Relaxed surfaces of Li8TaNb7O24 (R3)

Miller indices refer to the conventional cell with roughly a = 10.4 Å, c = 14.1 Å. A slab's termination, or an adsorbate's site, needn't be the most stable one. Unless it was free, the lattice is the bulk crystal's, which may come from another functional.

A (10-11) slab (16 Li, 14 Nb, 48 O and 2 Ta atoms), relaxed in r2SCAN with the first 28 atoms held:
80
Lattice="7.5217 0 0 -0.504 7.5047 0 0 0 28.8998" pbc="T T F"
O 0.369 0.91 13.005
O 6.387 3.32 13.004
O 3.879 4.662 13.005
O 2.375 7.076 13.009
Nb 0.883 2.689 13.31
Nb 4.644 2.691 13.311
Nb 0.636 6.448 13.332
Nb 4.393 6.444 13.309
O 5.026 0.969 13.957
O 2.626 2.426 13.96
O 1.014 4.72 13.956
O 6.134 6.173 13.954
Li 3.025 0.678 14.948
Li 6.795 0.677 14.945
Li 2.788 4.426 14.94
Li 6.544 4.435 14.954
O 0.117 2.514 15.296
O 4.773 3.467 15.297
O 3.63 6.261 15.295
O 0.749 7.211 15.293
O 3.885 1.147 16.746
O 2.376 3.555 16.749
O -0.127 4.895 16.762
O 5.886 7.297 16.757
Nb 0.627 2.948 17.049
Nb 4.394 2.926 17.056
Ta 0.35 6.706 17.081
Nb 4.118 6.672 17.059
Li 0.139 0.298 7.681
Li 6.984 3.627 7.701
Li 3.639 4.049 7.686
Li 2.947 7.334 7.687
O 0.623 2.1 7.825
O 5.231 2.994 7.827
O 4.143 5.839 7.821
O 1.201 6.73 7.827
O 4.38 0.635 9.239
O 2.919 3.093 9.247
O 0.371 4.387 9.271
O 6.428 6.841 9.264
Nb 1.158 2.45 9.53
Nb 4.919 2.429 9.532
Nb 4.653 6.183 9.535
Ta 0.881 6.207 9.56
O 1.529 0.713 10.211
O 6.657 2.174 10.217
O 5.039 4.468 10.217
O 2.649 5.937 10.213
Li 3.299 0.41 11.167
Li 7.067 0.444 11.18
Li 3.066 4.198 11.165
Li 6.805 4.165 11.169
O 4.137 2.259 11.584
O 1.285 3.223 11.587
O 0.132 6.021 11.588
O 4.786 6.984 11.585
O 0.965 1.204 17.755
O 6.128 2.702 17.769
O 4.477 4.96 17.767
O 2.117 6.463 17.76
Li 2.708 0.87 18.738
Li 6.215 4.609 18.737
Li 2.571 4.756 18.744
Li 6.575 1.022 18.763
O 3.588 2.711 19.083
O 0.797 3.739 19.087
O -0.415 6.46 19.072
O 4.303 7.498 19.086
O 0.107 1.401 20.68
O 5.876 3.548 20.687
O 3.617 5.158 20.691
O 1.861 7.303 20.691
Nb 4.02 3.119 20.818
Nb 0.418 3.281 20.819
Nb 0.012 6.867 20.818
Nb 3.93 7.04 20.821
O 4.295 1.422 21.564
O 2.125 3.121 21.568
O 0.282 5.175 21.562
O 5.641 6.876 21.563

A (10-11) slab (16 Li, 14 Nb, 48 O and 2 Ta atoms), relaxed in r2SCAN with the first 28 atoms held:
80
Lattice="7.5217 0 0 -0.504 7.5047 0 0 0 28.8975" pbc="T T F"
O 3.885 1.147 12.997
O 2.376 3.555 13.001
O -0.127 4.895 13.014
O 5.886 7.297 13.008
Nb 0.627 2.948 13.3
Nb 4.394 2.926 13.308
Ta 0.35 6.706 13.333
Nb 4.118 6.672 13.31
O 1.007 1.202 13.943
O 2.125 6.426 13.949
O 6.135 2.661 13.958
O 4.517 4.957 13.957
Li 2.782 0.915 14.94
Li 2.527 4.676 14.94
Li 6.293 4.667 14.942
Li 6.531 0.927 14.953
O 3.629 2.745 15.293
O 0.765 3.696 15.295
O -0.372 6.504 15.291
O 4.27 7.456 15.294
O 7.387 1.381 16.746
O 5.883 3.791 16.746
O 3.375 5.133 16.747
O 2.375 0.042 16.751
Nb 0.379 3.161 17.051
Nb 4.14 3.162 17.052
Nb 0.132 6.919 17.074
Nb 3.889 6.915 17.051
Li 6.983 0.081 7.694
Li 3.638 0.535 7.69
Li 2.968 3.836 7.689
Li 7.153 4.298 7.694
O 4.138 2.327 7.823
O 1.212 3.223 7.82
O 0.127 6.086 7.836
O 4.72 6.972 7.819
O 0.361 0.873 9.249
O 6.427 3.334 9.247
O 3.871 4.621 9.247
O 2.416 7.088 9.254
Nb 0.903 2.667 9.529
Nb 4.672 2.671 9.533
Nb 0.661 6.427 9.549
Nb 4.412 6.418 9.529
O 5.045 0.952 10.211
O 2.645 2.412 10.211
O 1.03 4.702 10.214
O 6.149 6.161 10.212
Li 6.811 0.64 11.162
Li 3.05 0.67 11.167
Li 2.794 4.394 11.159
Li 6.578 4.431 11.172
O 0.121 2.5 11.581
O 4.789 3.465 11.582
O 3.633 6.245 11.581
O 0.761 7.212 11.581
O 4.483 1.443 17.759
O 2.117 2.935 17.761
O 0.472 5.199 17.762
O 5.625 6.685 17.759
Li 6.208 1.111 18.73
Li 2.211 4.843 18.739
Li 6.082 4.974 18.733
Li 2.581 1.237 18.753
O 0.777 0.23 19.075
O 7.1 2.957 19.079
O 4.31 3.977 19.076
O 3.084 6.693 19.082
O 5.892 0.01 20.708
O 3.641 1.631 20.669
O 1.878 3.769 20.678
O 7.148 5.385 20.701
Nb 0.018 3.369 20.811
Nb 3.942 3.51 20.812
Nb 3.49 7.086 20.825
Ta -0.119 7.293 20.817
O 1.632 7.109 21.547
O 0.297 1.651 21.553
O 5.649 3.348 21.562
O 3.8 5.394 21.561
